Relaxed crystal structures

Ba5Bi2O2 (P4/mmm), relaxed in r2SCAN:
{"group": "P4/mmm", "cell": {"a": 5.396, "c": 10.668}, "sites": [["Ba", "1a", 0, 0, 0], ["Ba", "4i", 0, 0.5, 0.2802], ["Bi", "1c", 0.5, 0.5, 0], ["Bi", "1d", 0.5, 0.5, 0.5], ["O", "2g", 0, 0, 0.2406]]}

Ba5Bi2O2 (C2/m), relaxed in r2SCAN:
{"group": "C2/m", "cell": {"a": 17.397, "b": 4.087, "c": 8.587, "beta": 109.92}, "sites": [["Ba", "2a", 0, 0, 0], ["Ba", "4i", 0.714, 0, 0.1757], ["Ba", "4i", 0.4237, 0, 0.2828], ["Bi", "4i", 0.1165, 0, 0.4156], ["O", "4i", 0.1509, 0, 0.944]]}

Sr3Be2O5 (P21/c), relaxed in r2SCAN:
{"group": "P2_1/c", "cell": {"a": 3.716, "b": 9.597, "c": 7.908, "beta": 99.24}, "sites": [["Sr", "2a", 0, 0, 0], ["Sr", "4e", 0.4286, 0.1812, 0.6577], ["Be", "4e", 0.1312, 0.6066, 0.1446], ["O", "2c", 0, 0, 0.5], ["O", "4e", 0.0086, 0.7397, 0.6218], ["O", "4e", 0.4215, 0.5599, 0.2962]]}

Ba5As2O2 (P4/mmm), relaxed in r2SCAN:
{"group": "P4/mmm", "cell": {"a": 5.26, "c": 10.115}, "sites": [["Ba", "1a", 0, 0, 0], ["Ba", "4i", 0, 0.5, 0.2898], ["As", "1c", 0.5, 0.5, 0], ["As", "1d", 0.5, 0.5, 0.5], ["O", "2g", 0, 0, 0.2518]]}

Ba5Bi2O2 (Ima2), relaxed in r2SCAN:
{"group": "Ima2", "cell": {"a": 22.401, "b": 7.648, "c": 7.583}, "sites": [["Ba", "4b", 0.25, 0.1407, 0], ["Ba", "8c", 0.0042, 0.2477, 0.1081], ["Ba", "8c", 0.1438, 0.5317, 0.875], ["Bi", "8c", 0.1127, 0.5023, 0.3524], ["O", "4a", 0, 0, 0.3607], ["O", "4b", 0.25, 0.0718, 0.3325]]}
